Relaxed surfaces of Cd2Ti10B16Pb (P3m1)

Miller indices refer to the conventional cell with roughly a = 3.0 Å, c = 37.9 Å. A slab's termination, or an adsorbate's site, needn't be the most stable one. Unless it was free, the lattice is the bulk crystal's, which may come from another functional.

A (10-14) slab (80 B, 10 Cd, 5 Pb and 50 Ti atoms), relaxed in r2SCAN with the first 72 atoms held:
145
Lattice="3.0475 0 0 0 39.5698 0 0 0 29.8901" pbc="T T F"
Pb 0 18.818 11.722
B 0 26.231 11.948
Ti 1.524 3.285 11.986
Ti 0 13.219 11.998
B 1.524 29.563 11.958
B 0 1.498 12.404
B 0 8.171 12.426
B 1.524 11.509 12.437
Ti 1.524 24.442 12.366
Ti 0 34.38 12.378
Ti 1.524 6.386 12.844
B 0 22.658 12.785
B 0 29.331 12.806
B 1.524 32.669 12.818
B 1.524 1.252 13.249
Ti 1.524 27.547 13.225
B 0 4.604 13.264
B 0 11.283 13.287
Cd 1.524 15.274 13.479
B 1.524 22.414 13.63
B 0 25.762 13.644
Ti 1.524 9.489 13.703
B 0 32.446 13.669
Ti 0 39.123 13.691
Cd 1.524 36.516 13.883
B 1.524 4.367 14.111
B 0 7.7 14.121
Ti 0 20.713 14.072
Ti 1.524 30.647 14.084
Pb 1.524 18.114 14.265
Ti 0 2.581 14.53
Ti 1.524 12.515 14.541
B 1.524 25.527 14.492
B 0 28.859 14.501
B 1.524 0.794 14.948
Ti 0 23.738 14.909
Ti 1.524 33.676 14.922
B 1.524 7.467 14.969
B 0 10.805 14.981
B 1.524 21.954 15.328
B 1.524 28.627 15.35
Ti 0 5.681 15.388
B 0 31.965 15.361
B 0 0.548 15.792
B 1.524 3.899 15.807
B 1.524 10.579 15.831
Ti 0 26.843 15.769
Cd 0 14.569 16.023
Ti 0 8.785 16.247
B 0 21.71 16.174
B 1.524 25.058 16.188
B 1.524 31.742 16.212
Ti 1.524 38.419 16.235
Cd 0 35.812 16.426
Ti 1.524 20.009 16.616
Ti 0 29.943 16.627
B 0 3.663 16.655
B 1.524 6.996 16.665
Pb 0 17.41 16.809
B 0 24.823 17.035
B 1.524 28.155 17.045
Ti 1.524 1.877 17.073
Ti 0 11.811 17.085
B 0 0.09 17.491
B 0 6.762 17.513
B 1.524 10.101 17.524
Ti 1.524 23.034 17.453
Ti 0 32.972 17.465
Ti 1.524 4.977 17.931
B 0 21.25 17.872
B 0 27.923 17.893
B 1.524 31.26 17.905
B 1.524 12.757 7.654
B 0 12.621 8.139
B 1.524 33.938 8.051
B 0 33.789 8.527
Ti 1.524 10.762 8.702
B 0 9.136 9.129
Ti 1.524 31.923 9.082
Ti 1.524 13.882 9.515
B 0 30.298 9.508
B 1.524 8.786 9.81
B 0 12.159 9.891
Ti 1.524 35.051 9.93
B 1.524 2.029 10.155
B 1.524 29.947 10.192
B 0 33.319 10.271
Ti 0 7.04 10.366
B 1.524 23.25 10.524
B 0 1.899 10.649
B 1.524 11.941 10.749
B 1.524 5.403 10.78
Cd 0 16.051 10.771
Ti 0 28.195 10.757
B 0 23.079 11.021
B 1.524 33.101 11.133
Ti 0 10.177 11.208
B 1.524 26.557 11.179
Ti 1.524 0.137 11.26
Cd 0 37.191 11.29
B 0 5.071 11.515
B 1.524 8.375 11.571
Ti 1.524 21.356 11.597
Ti 0 31.34 11.586
Ti 1.524 26.148 18.269
B 1.524 39.426 18.318
B 0 3.225 18.354
B 0 9.873 18.387
Cd 1.524 13.917 18.579
Ti 1.524 8.072 18.725
B 1.524 20.996 18.709
B 0 24.383 18.726
B 0 31.03 18.765
Ti 0 37.737 18.847
Cd 1.524 35.15 18.892
Ti 1.524 29.229 19.1
B 1.524 3.006 19.207
Ti 0 19.303 19.227
B 0 6.353 19.285
Ti 1.524 11.234 19.497
Ti 0 1.197 19.573
B 1.524 24.165 19.575
Pb 1.524 16.626 19.721
B 0 27.509 19.657
Ti 1.524 32.346 19.874
B 1.524 5.991 19.986
Ti 0 22.346 19.952
B 1.524 39.033 20.042
Ti 0 4.335 20.408
B 1.524 20.6 20.438
B 1.524 27.143 20.35
Ti 0 25.493 20.774
B 0 38.795 20.914
B 1.524 2.597 20.969
Ti 1.524 37.101 21.213
Cd 0 13.234 21.34
B 0 20.379 21.301
B 1.524 23.753 21.334
Cd 0 34.486 21.447
B 0 2.234 21.663
Ti 1.524 18.721 21.76
Ti 1.524 0.626 22.009
B 0 23.397 22.031
Ti 1.524 21.794 22.394
Pb 0 16.183 22.658

A (10-13) slab (64 B, 8 Cd, 4 Pb and 40 Ti atoms), relaxed in r2SCAN with the first 55 atoms held:
116
Lattice="3.0475 0 0 1.5237 38.9489 0 0 0 28.0848" pbc="T T F"
Ti 1.524 21.938 11.62
Ti 3.047 34.928 11.621
B 3.047 26.769 11.724
B 1.524 5.81 11.865
Ti 3.047 10.713 11.985
Pb 3.047 19.356 11.982
B 3.047 2.464 12.069
B 1.524 33.249 12.171
Ti 1.524 25.011 12.258
B 3.047 29.918 12.378
B 1.524 8.955 12.518
Ti 1.524 0.798 12.622
Ti 3.047 13.788 12.623
B 3.047 5.629 12.726
B 3.047 23.258 12.792
Ti 1.524 28.165 12.912
B 3.047 33.082 13.035
Cd 1.524 37.158 12.983
B 1.524 12.11 13.173
Ti 1.524 3.874 13.26
B 3.047 8.778 13.38
B 3.047 26.411 13.447
Ti 1.524 31.314 13.566
B 1.524 23.07 13.652
B 3.047 2.118 13.794
Ti 1.524 7.024 13.914
B 3.047 11.94 14.036
Cd 1.524 15.934 13.967
B 3.047 29.558 14.1
Ti 3.047 21.401 14.204
Ti 1.524 34.391 14.205
B 1.524 26.232 14.308
B 3.047 5.273 14.449
Ti 1.524 10.177 14.569
Pb 1.524 18.82 14.566
B 1.524 1.928 14.653
Ti 3.047 24.474 14.842
B 3.047 32.713 14.755
B 1.524 29.381 14.962
B 3.047 8.419 15.102
Ti 3.047 0.262 15.206
Ti 1.524 13.251 15.207
B 1.524 5.092 15.31
B 1.524 22.721 15.376
Ti 3.047 27.628 15.496
B 1.524 32.546 15.619
Cd 3.047 36.621 15.567
Ti 3.047 3.338 15.844
B 3.047 11.574 15.757
B 1.524 8.241 15.964
B 1.524 25.875 16.031
B 3.047 22.533 16.236
Ti 3.047 30.778 16.15
B 1.524 1.582 16.378
Ti 3.047 6.487 16.498
B 1.524 9.885 7.64
B 3.047 9.722 8.128
B 1.524 13.135 8.325
Ti 1.524 7.942 8.844
B 3.047 13.092 8.844
B 3.047 30.51 9.208
B 3.047 6.374 9.382
Ti 1.524 11.219 9.437
B 1.524 30.353 9.716
Ti 3.047 25.46 9.828
B 3.047 33.692 9.845
B 3.047 9.425 9.916
B 1.524 6.065 10.085
Ti 1.524 14.354 10.15
B 1.524 23.857 10.259
Ti 3.047 28.634 10.409
B 1.524 33.649 10.387
B 3.047 12.658 10.597
Ti 3.047 4.371 10.766
B 1.524 9.275 10.791
B 1.524 26.914 10.853
B 3.047 23.536 10.967
Ti 3.047 31.824 10.998
Cd 3.047 16.574 11.21
B 1.524 2.735 11.301
Ti 3.047 7.542 11.383
B 1.524 12.463 11.458
B 1.524 30.066 11.505
B 1.524 11.392 16.634
Cd 3.047 15.432 16.574
B 1.524 29.032 16.689
Ti 1.524 20.833 16.758
Ti 3.047 33.848 16.822
B 3.047 25.699 16.896
Ti 3.047 9.678 17
B 1.524 4.799 17.128
B 3.047 1.416 17.248
B 1.524 32.17 17.337
Ti 1.524 23.916 17.42
Pb 3.047 18.206 17.579
B 3.047 28.871 17.556
Ti 3.047 12.801 17.677
B 3.047 4.479 17.843
Ti 3.047 38.685 17.769
B 3.047 22.158 17.988
Ti 1.524 27.128 17.997
Cd 1.524 36.132 18.088
B 3.047 31.991 18.216
Ti 1.524 2.849 18.359
Ti 1.524 30.287 18.583
B 3.047 25.372 18.681
B 1.524 21.869 18.759
B 3.047 1.118 19.006
B 1.524 25.258 19.188
Ti 1.524 33.367 19.259
Cd 1.524 14.902 19.373
Ti 3.047 20.464 19.445
B 1.524 0.764 19.746
Ti 1.524 38.279 20.339
Pb 1.524 17.914 20.501
Cd 3.047 35.614 20.669

A (10-12) slab (64 B, 8 Cd, 4 Pb and 40 Ti atoms), relaxed in r2SCAN with the first 48 atoms held:
116
Lattice="3.0475 0 0 0 38.4992 0 0 0 26.5384" pbc="T T F"
Cd 1.524 37.652 11.149
Ti 1.524 25.484 11.241
B 1.524 12.924 11.279
Pb 0 19.824 11.346
Ti 0 8.011 11.487
B 0 33.589 11.475
B 1.524 3.108 11.696
Ti 1.524 28.675 11.683
Ti 0 11.2 11.928
B 0 23.771 11.892
B 1.524 6.3 12.138
Ti 1.524 31.861 12.124
B 0 26.961 12.333
Ti 0 14.311 12.359
B 0 2.975 12.566
B 1.524 9.482 12.579
Ti 1.524 34.974 12.554
B 1.524 23.641 12.762
B 0 30.144 12.774
B 0 6.177 13.009
B 1.524 12.674 13.02
Ti 1.524 1.35 13.229
B 1.524 26.84 13.205
B 0 33.336 13.216
Ti 0 22.013 13.425
B 0 9.363 13.45
Cd 1.524 16.543 13.556
B 1.524 30.026 13.646
Ti 1.524 4.462 13.66
Cd 0 37.29 13.763
B 0 12.562 13.893
Ti 0 25.122 13.855
Pb 1.524 19.462 13.96
Ti 1.524 7.649 14.101
B 1.524 33.228 14.089
B 0 2.746 14.311
Ti 0 28.313 14.297
Ti 1.524 10.838 14.542
B 1.524 23.409 14.506
Ti 0 31.499 14.738
B 0 5.938 14.752
B 1.524 26.599 14.948
Ti 1.524 13.949 14.973
B 1.524 2.614 15.18
B 0 9.12 15.193
Ti 0 34.612 15.169
B 0 23.279 15.376
B 1.524 29.782 15.388
B 1.524 10.101 7.641
B 0 30.767 7.834
B 1.524 13.393 8.108
B 0 9.989 8.153
B 1.524 30.656 8.346
B 0 34.076 8.309
Ti 1.524 5.086 8.608
B 0 13.383 8.63
Ti 0 25.753 8.785
B 1.524 34.048 8.828
Ti 1.524 8.302 8.962
B 0 3.532 9.166
Ti 0 28.968 9.154
Ti 1.524 11.55 9.339
B 1.524 24.189 9.333
B 0 6.606 9.526
Ti 0 32.218 9.529
B 1.524 27.278 9.709
B 1.524 3.268 9.893
Ti 1.524 14.721 9.855
B 0 9.816 9.953
B 0 23.919 10.061
B 1.524 30.481 10.146
Ti 0 35.396 10.063
B 1.524 6.498 10.4
B 0 13.056 10.41
B 0 27.163 10.588
B 1.524 33.721 10.604
Ti 0 1.713 10.685
B 1.524 9.709 10.827
Cd 0 17.001 10.763
Ti 1.524 22.393 10.865
B 0 30.374 11.021
Ti 0 4.826 11.1
B 1.524 5.819 15.627
B 0 12.319 15.633
Ti 0 0.97 15.795
B 0 26.482 15.822
B 1.524 32.972 15.822
Ti 1.524 21.616 16.01
B 1.524 9.032 16.076
Cd 0 16.216 16.187
Ti 0 4.082 16.267
B 0 29.689 16.267
Cd 1.524 36.944 16.319
B 1.524 12.199 16.519
Ti 1.524 24.739 16.464
Ti 0 7.319 16.63
B 0 32.855 16.707
Ti 1.524 27.98 16.825
B 1.524 2.359 16.937
Ti 0 10.52 17.002
Pb 0 19.049 17.009
B 0 23.021 17.149
Ti 1.524 31.174 17.191
B 1.524 5.61 17.431
Ti 0 13.668 17.469
B 0 26.274 17.625
B 0 2.106 17.722
Ti 1.524 34.28 17.664
B 0 5.533 17.944
B 1.524 22.784 17.936
B 1.524 26.194 18.14
Ti 1.524 0.699 18.394
Ti 0 21.429 18.718
Cd 1.524 15.883 19.014
Cd 0 36.568 18.961
Pb 1.524 18.959 19.944

A (10-11) slab (64 B, 8 Cd, 4 Pb and 40 Ti atoms), relaxed in r2SCAN with the first 49 atoms held:
116
Lattice="3.0475 0 0 1.5237 38.2268 0 0 0 27.524" pbc="T T F"
Ti 3.047 5.223 11.627
B 3.047 30.602 11.62
Ti 3.047 8.432 11.849
B 3.047 33.816 11.842
Ti 3.047 11.644 12.071
B 1.524 24.113 12.052
Cd 3.047 37.799 12.118
Ti 3.047 14.777 12.288
B 1.524 27.335 12.275
B 1.524 3.555 12.393
B 1.524 30.544 12.497
B 1.524 6.77 12.616
B 1.524 33.768 12.721
B 1.524 9.975 12.838
Ti 3.047 22.534 12.825
Ti 3.047 25.666 13.042
B 1.524 13.189 13.06
B 3.047 3.482 13.27
Cd 1.524 17.086 13.33
Ti 3.047 28.879 13.264
B 3.047 6.707 13.493
Pb 1.524 20.026 13.533
Ti 3.047 32.088 13.486
B 3.047 9.915 13.715
Ti 3.047 35.223 13.703
B 1.524 24.001 13.808
B 3.047 13.137 13.938
Ti 1.524 1.906 14.043
B 1.524 27.214 14.031
Ti 1.524 5.041 14.26
B 1.524 30.42 14.252
Ti 1.524 8.25 14.482
B 1.524 33.634 14.475
Ti 1.524 11.462 14.704
B 3.047 23.931 14.685
Cd 1.524 37.617 14.751
Ti 1.524 14.595 14.921
B 3.047 27.153 14.908
B 3.047 3.373 15.026
B 3.047 30.361 15.13
B 3.047 6.587 15.249
B 3.047 33.586 15.353
B 3.047 9.793 15.47
Ti 1.524 22.352 15.458
B 3.047 13.007 15.693
Ti 1.524 25.483 15.675
B 1.524 3.3 15.903
Ti 1.524 28.697 15.897
Cd 3.047 16.903 15.963
B 1.524 7.013 7.645
B 1.524 10.31 7.855
B 1.524 13.626 8.135
B 3.047 6.931 8.154
B 3.047 10.274 8.391
B 3.047 13.632 8.653
B 1.524 24.439 8.842
Ti 1.524 5.27 9.094
Ti 1.524 8.565 9.248
B 1.524 30.73 9.281
B 3.047 24.358 9.361
Ti 1.524 11.855 9.477
B 1.524 34.039 9.527
B 3.047 3.76 9.843
Ti 1.524 15.046 9.806
B 3.047 30.646 9.804
B 3.047 6.885 9.966
B 3.047 34.046 10.05
B 3.047 10.154 10.188
Ti 1.524 22.753 10.199
B 3.047 13.401 10.441
Pb 3.047 20.269 10.393
Ti 1.524 25.861 10.507
B 1.524 3.563 10.581
Cd 3.047 17.399 10.558
Ti 1.524 29.037 10.728
B 1.524 6.849 10.858
Ti 1.524 32.274 10.875
B 1.524 10.097 11.07
B 3.047 24.187 11.175
Ti 1.524 35.471 11.192
B 1.524 13.316 11.319
B 3.047 27.4 11.411
Ti 3.047 2.086 11.487
B 1.524 6.542 16.136
Ti 1.524 31.913 16.111
B 1.524 9.733 16.362
Ti 1.524 35.034 16.374
Pb 3.047 19.802 16.513
B 3.047 23.815 16.459
B 1.524 12.94 16.585
Ti 3.047 1.723 16.657
B 3.047 27.034 16.662
Ti 3.047 4.838 16.825
B 3.047 30.245 16.894
Ti 3.047 8.084 16.964
B 3.047 33.442 17.106
Ti 3.047 11.293 17.193
B 1.524 23.743 17.329
Cd 3.047 37.463 17.316
Ti 3.047 14.468 17.443
B 1.524 26.977 17.537
B 1.524 3.266 17.688
B 1.524 30.204 17.771
B 1.524 33.383 18.001
Ti 3.047 22.212 18.089
Ti 3.047 25.321 18.225
B 3.047 3.032 18.468
Ti 3.047 28.517 18.454
Ti 3.047 31.748 18.595
Cd 1.524 16.782 18.811
Ti 3.047 34.886 18.853
Ti 1.524 1.668 19.248
B 1.524 26.854 19.344
Pb 1.524 19.913 19.478
B 3.047 26.827 19.864
Cd 1.524 37.304 19.946

A (01-12) slab (64 B, 8 Cd, 4 Pb and 40 Ti atoms), relaxed in r2SCAN with the first 51 atoms held:
116
Lattice="3.0475 0 0 0 38.4992 0 0 0 26.9896" pbc="T T F"
Ti 1.524 15.396 11.251
B 1.524 28.046 11.276
Pb 0 20.789 11.393
B 0 7.383 11.472
Ti 0 32.947 11.486
Cd 1.524 0.118 11.589
Ti 1.524 12.286 11.681
B 1.524 24.847 11.719
Cd 0 17.869 11.797
B 0 4.182 11.915
Ti 0 29.76 11.927
Ti 1.524 9.096 12.123
B 1.524 34.663 12.137
B 0 14 12.332
Ti 0 26.57 12.369
Ti 1.524 5.909 12.564
B 1.524 31.471 12.579
B 0 10.809 12.774
Ti 0 23.46 12.799
Ti 1.524 2.798 12.995
B 1.524 28.288 13.019
B 0 34.796 13.006
B 0 7.626 13.215
B 1.524 14.13 13.202
B 0 31.594 13.45
B 1.524 25.098 13.461
B 1.524 10.931 13.645
B 0 4.435 13.656
Ti 1.524 36.421 13.67
Ti 0 15.758 13.865
B 0 28.408 13.891
Pb 1.524 21.151 14.007
B 1.524 7.745 14.086
Ti 1.524 33.308 14.1
Cd 0 0.48 14.204
Ti 0 12.648 14.296
B 0 25.209 14.333
Cd 1.524 18.231 14.411
B 1.524 4.543 14.529
Ti 1.524 30.122 14.541
Ti 0 9.458 14.737
B 0 35.024 14.751
B 1.524 14.362 14.947
Ti 1.524 26.931 14.983
Ti 0 6.271 15.178
B 0 31.833 15.193
B 1.524 11.171 15.388
Ti 1.524 23.822 15.413
Ti 0 3.159 15.609
B 0 28.649 15.633
B 1.524 35.157 15.621
B 1.524 30.889 7.638
B 0 10.168 7.856
B 1.524 27.622 8.074
B 0 31.007 8.139
B 1.524 10.231 8.355
B 1.524 24.368 8.54
B 0 27.697 8.61
B 0 3.747 8.752
Ti 1.524 32.728 8.964
B 0 24.375 9.066
Ti 0 11.999 9.151
B 1.524 3.824 9.26
Ti 1.524 29.45 9.345
Ti 0 8.769 9.6
B 0 34.286 9.607
B 1.524 13.592 9.785
Ti 1.524 26.193 9.788
B 0 31.176 9.943
Ti 0 5.556 10.04
B 1.524 10.475 10.154
Ti 1.524 23.061 10.284
B 1.524 34.534 10.329
B 0 27.932 10.397
Ti 0 2.407 10.463
B 0 13.846 10.501
B 1.524 7.268 10.6
B 0 24.71 10.849
B 1.524 31.273 10.831
B 1.524 4.069 11.046
B 0 10.588 11.036
Ti 0 36.069 11.135
B 1.524 7.985 15.828
B 0 14.501 15.822
B 0 25.46 16.086
B 1.524 31.94 16.075
B 1.524 4.795 16.276
B 0 11.305 16.257
Ti 0 36.781 16.271
Ti 1.524 16.148 16.467
B 1.524 28.775 16.513
Ti 0 33.684 16.644
Cd 1.524 0.806 16.746
B 0 8.108 16.698
Ti 1.524 13.041 16.834
Cd 0 18.617 17.022
B 1.524 25.596 16.955
Ti 0 30.458 17.004
Pb 0 21.598 17.052
B 0 4.889 17.154
Ti 1.524 9.809 17.267
B 1.524 35.309 17.398
Ti 0 27.28 17.462
B 0 14.673 17.634
Ti 1.524 6.62 17.706
Ti 1.524 3.453 18.095
Ti 0 24.311 18.069
B 0 35.591 18.161
B 1.524 14.968 18.381
B 0 8.352 18.491
Ti 1.524 36.997 18.858
B 1.524 8.426 19.001
Ti 0 16.438 19.011
Cd 0 1.105 19.37
Cd 1.524 19.104 19.794
Pb 1.524 22.324 19.916

A (01-13) slab (64 B, 8 Cd, 4 Pb and 40 Ti atoms), relaxed in r2SCAN with the first 54 atoms held:
116
Lattice="3.0475 0 0 -1.5237 38.9489 0 0 0 27.7072" pbc="T T F"
B 1.524 35.753 11.557
Pb 0 21.86 11.746
Ti 0 30.847 11.677
B 1.524 25.931 11.799
B 1.524 8.313 11.863
Ti 0 3.481 11.968
Ti 1.524 16.47 11.967
B 0 11.639 12.071
B 1.524 32.598 12.212
Cd 0 18.974 12.345
Ti 0 27.693 12.332
B 0 35.944 12.416
B 1.524 5.158 12.518
Ti 1.524 13.396 12.605
B 0 8.49 12.725
B 1.524 29.451 12.865
Ti 0 24.62 12.97
Ti 1.524 37.61 12.968
B 0 15.15 13.139
B 0 32.779 13.073
Cd 1.524 1.249 13.33
Ti 1.524 10.243 13.26
B 0 5.325 13.382
B 1.524 26.298 13.52
Ti 1.524 34.533 13.607
B 0 29.63 13.727
B 0 11.996 13.794
Ti 1.524 7.093 13.913
B 1.524 15.338 13.999
B 0 36.289 14.141
Pb 1.524 22.397 14.33
Ti 1.524 31.384 14.261
B 0 8.85 14.447
B 0 26.468 14.383
Ti 1.524 4.017 14.552
Ti 0 17.007 14.551
B 1.524 12.176 14.655
B 0 33.134 14.796
Cd 1.524 19.511 14.929
Ti 1.524 28.23 14.916
B 1.524 36.48 15
B 0 5.695 15.102
Ti 0 13.932 15.189
B 1.524 9.027 15.309
B 0 29.988 15.45
Ti 1.524 25.157 15.554
Ti 0 38.147 15.553
B 1.524 15.687 15.723
B 1.524 33.316 15.657
Ti 0 10.779 15.844
Cd 0 1.786 15.914
B 1.524 5.862 15.966
B 0 26.835 16.104
Ti 0 35.07 16.191
B 1.524 4.207 7.672
B 0 4.323 8.162
B 1.524 25.331 8.642
Ti 1.524 6.141 8.835
B 0 25.41 9.157
Ti 1.524 30.402 9.234
B 0 35.354 9.276
B 0 7.737 9.372
Ti 1.524 2.968 9.461
B 0 31.971 9.677
Ti 1.524 27.184 9.823
B 1.524 35.453 9.78
B 0 4.673 9.935
B 1.524 8.04 10.076
B 0 28.945 10.265
Ti 1.524 24.102 10.422
B 1.524 32.248 10.444
Ti 0 37.175 10.481
Cd 0 0.741 10.686
B 1.524 4.834 10.806
Ti 0 9.755 10.757
B 1.524 14.653 10.82
B 0 25.761 10.937
Ti 0 33.979 11.025
B 1.524 29.11 11.13
B 1.524 11.364 11.284
B 0 14.798 11.343
Ti 0 6.564 11.384
B 1.524 30.169 16.317
Ti 0 7.644 16.427
B 1.524 12.506 16.385
B 0 15.883 16.573
B 1.524 36.8 16.725
Ti 0 31.946 16.835
Ti 0 4.529 17.031
B 1.524 26.997 16.968
B 1.524 9.325 17.107
B 0 12.679 17.245
Ti 1.524 17.537 17.214
Pb 0 23.01 17.32
Ti 0 28.723 17.412
B 1.524 33.656 17.435
Cd 0 20.068 17.531
B 0 36.989 17.599
Ti 1.524 14.46 17.733
B 0 9.645 17.828
Ti 1.524 38.65 18.025
Ti 0 25.751 18.131
B 1.524 30.49 18.099
B 0 33.922 18.197
B 0 16.171 18.326
Ti 1.524 11.273 18.358
Cd 1.524 2.314 18.499
B 0 30.618 18.605
Ti 1.524 35.525 18.626
B 0 12.976 19.033
B 1.524 16.349 19.21
Ti 0 18.069 19.594
B 1.524 13.292 19.75
Pb 1.524 23.906 20.13
Ti 0 14.874 20.206
Cd 1.524 20.676 20.326

A (10-10) slab (64 B, 8 Cd, 4 Pb and 40 Ti atoms), relaxed in r2SCAN with the first 58 atoms held:
116
Lattice="3.0475 0 0 0 38.1356 0 0 0 26.1365" pbc="T T F"
B 1.524 3.978 10.869
B 1.524 7.21 10.869
B 1.524 10.426 10.869
B 1.524 13.656 10.869
B 1.524 24.475 10.869
B 1.524 27.705 10.869
B 1.524 30.921 10.869
B 1.524 34.153 10.869
Ti 0 2.459 11.749
Ti 0 5.601 11.749
Ti 0 8.817 11.749
Ti 0 12.038 11.749
Ti 0 15.178 11.749
Ti 0 22.954 11.749
Ti 0 26.092 11.749
Ti 0 29.313 11.749
Ti 0 32.53 11.749
Ti 0 35.673 11.749
Cd 1.524 -0.003 12.628
B 1.524 3.99 12.628
B 1.524 7.212 12.628
B 1.524 10.425 12.628
B 1.524 13.647 12.628
Cd 1.524 17.553 12.628
Pb 1.524 20.5 12.628
B 1.524 24.484 12.628
B 1.524 27.705 12.628
B 1.524 30.919 12.628
B 1.524 34.141 12.628
B 0 3.978 13.508
B 0 7.21 13.508
B 0 10.426 13.508
B 0 13.656 13.508
B 0 24.475 13.508
B 0 27.705 13.508
B 0 30.921 13.508
B 0 34.153 13.508
Ti 1.524 2.459 14.388
Ti 1.524 5.601 14.388
Ti 1.524 8.817 14.388
Ti 1.524 12.038 14.388
Ti 1.524 15.178 14.388
Ti 1.524 22.954 14.388
Ti 1.524 26.092 14.388
Ti 1.524 29.313 14.388
Ti 1.524 32.53 14.388
Ti 1.524 35.673 14.388
Cd 0 -0.003 15.268
B 0 3.99 15.268
B 0 7.212 15.268
B 0 10.425 15.268
B 0 13.647 15.268
Cd 0 17.553 15.268
Pb 0 20.5 15.268
B 0 24.484 15.268
B 0 27.705 15.268
B 0 30.919 15.268
B 0 34.141 15.268
B 1.524 10.4 7.648
B 1.524 24.578 7.648
B 1.524 30.891 7.649
B 1.524 3.993 7.669
B 1.524 13.703 7.667
B 1.524 34.219 7.671
B 0 3.996 8.187
B 0 10.347 8.174
B 0 13.762 8.187
B 0 24.53 8.17
B 0 30.841 8.174
B 0 34.262 8.189
Ti 1.524 12.044 9.138
Ti 1.524 22.982 9.113
Ti 1.524 32.544 9.131
Ti 1.524 2.433 9.175
Ti 1.524 5.597 9.201
Ti 1.524 8.797 9.204
Ti 1.524 15.251 9.224
Ti 1.524 26.113 9.207
Ti 1.524 29.296 9.206
Ti 1.524 35.764 9.232
Pb 0 20.512 9.42
Cd 0 17.657 9.818
Cd 0 0.032 9.956
B 0 3.986 9.993
B 0 7.208 9.998
B 0 10.409 9.985
B 0 13.675 9.992
B 0 24.486 9.988
B 0 27.709 10.001
B 0 30.907 9.984
B 0 34.173 9.99
B 1.524 7.214 16.144
B 1.524 27.705 16.143
B 1.524 3.968 16.152
B 1.524 10.453 16.155
B 1.524 13.65 16.159
B 1.524 24.46 16.151
B 1.524 30.942 16.153
B 1.524 34.141 16.155
Ti 0 2.437 16.909
Ti 0 5.605 16.939
Ti 0 12.056 16.868
Ti 0 15.222 16.917
Ti 0 22.931 16.949
Ti 0 26.097 16.942
Ti 0 32.543 16.865
Ti 0 35.669 16.93
Ti 0 8.813 16.951
Ti 0 29.304 16.95
Cd 1.524 38.106 17.925
B 1.524 7.21 17.954
B 1.524 27.704 17.954
Cd 1.524 17.587 18.098
Pb 1.524 20.695 18.335
B 0 7.215 18.473
B 0 27.71 18.473

A (01-11) slab (64 B, 8 Cd, 4 Pb and 40 Ti atoms), relaxed in r2SCAN with the first 51 atoms held:
116
Lattice="3.0475 0 0 -1.5237 38.2268 0 0 0 27.3664" pbc="T T F"
B 0 10.643 11.398
Ti 0 35.952 11.41
B 0 7.438 11.62
Ti 0 32.817 11.627
B 0 4.223 11.842
Ti 0 29.608 11.849
Cd 0 0.24 12.118
B 1.524 13.927 12.052
Ti 0 26.394 12.071
B 1.524 10.705 12.275
Ti 0 23.263 12.288
B 1.524 34.484 12.393
B 1.524 7.497 12.497
B 1.524 31.27 12.616
B 1.524 4.272 12.721
Ti 0 15.506 12.825
B 1.524 28.064 12.838
Ti 0 12.373 13.042
B 1.524 24.851 13.06
Ti 0 9.161 13.264
Pb 1.524 20.876 13.335
B 0 34.558 13.27
Ti 0 5.952 13.486
Cd 1.524 17.936 13.539
B 0 31.333 13.493
Ti 0 2.817 13.703
B 0 28.125 13.715
B 1.524 14.039 13.808
B 0 24.903 13.938
B 1.524 10.825 14.031
Ti 1.524 36.134 14.043
B 1.524 7.62 14.252
Ti 1.524 32.999 14.26
B 1.524 4.405 14.475
Ti 1.524 29.79 14.482
B 0 14.109 14.685
Ti 1.524 26.577 14.704
Cd 1.524 0.423 14.751
B 0 10.887 14.908
Ti 1.524 23.445 14.921
B 0 34.667 15.026
B 0 7.679 15.13
B 0 31.452 15.249
B 0 4.454 15.353
Ti 1.524 15.688 15.458
B 0 28.246 15.471
Ti 1.524 12.555 15.675
B 0 25.033 15.693
Ti 1.524 9.343 15.897
B 1.524 34.74 15.903
Pb 0 21.058 15.968
B 1.524 30.973 7.661
B 1.524 24.614 8.08
B 0 31.002 8.165
B 0 24.601 8.603
B 1.524 13.791 8.864
B 1.524 10.503 9.05
Ti 1.524 32.711 9.08
B 1.524 7.273 9.27
Ti 1.524 29.464 9.305
B 0 13.877 9.376
B 1.524 3.977 9.536
Ti 1.524 26.252 9.526
B 0 10.534 9.595
Ti 1.524 23.122 9.651
B 0 7.312 9.816
B 0 34.251 9.824
B 0 31.121 9.978
B 0 3.983 10.056
Pb 0 20.684 10.129
B 0 27.901 10.203
Ti 1.524 15.434 10.323
Ti 1.524 12.235 10.446
B 0 24.68 10.421
B 1.524 34.453 10.557
Ti 1.524 8.987 10.678
Cd 0 17.872 10.727
Ti 1.524 5.74 10.887
B 1.524 31.171 10.866
B 1.524 27.954 11.07
Ti 1.524 2.556 11.205
B 0 13.895 11.178
B 1.524 24.735 11.297
Ti 1.524 6.135 16.114
B 1.524 31.525 16.121
Cd 0 18.131 16.205
B 1.524 28.306 16.345
Ti 1.524 3.016 16.383
B 0 14.224 16.439
B 1.524 25.069 16.575
B 0 11.011 16.665
Ti 0 36.32 16.652
Ti 0 33.205 16.817
B 0 7.805 16.884
Ti 0 29.966 17.03
B 0 4.61 17.111
Cd 0 0.584 17.317
B 1.524 14.276 17.332
Ti 0 26.755 17.252
Ti 0 23.598 17.477
B 1.524 11.07 17.558
B 1.524 34.779 17.687
B 1.524 7.874 17.773
B 1.524 4.68 18.007
Ti 0 15.901 17.983
Ti 0 12.733 18.162
B 1.524 28.431 18.153
Ti 0 9.519 18.388
B 0 35.018 18.464
Ti 0 6.325 18.609
B 0 28.472 18.665
Ti 0 3.17 18.859
Cd 1.524 18.343 19.006
Pb 1.524 21.468 19.022
Ti 1.524 36.381 19.243
Cd 1.524 0.753 19.949
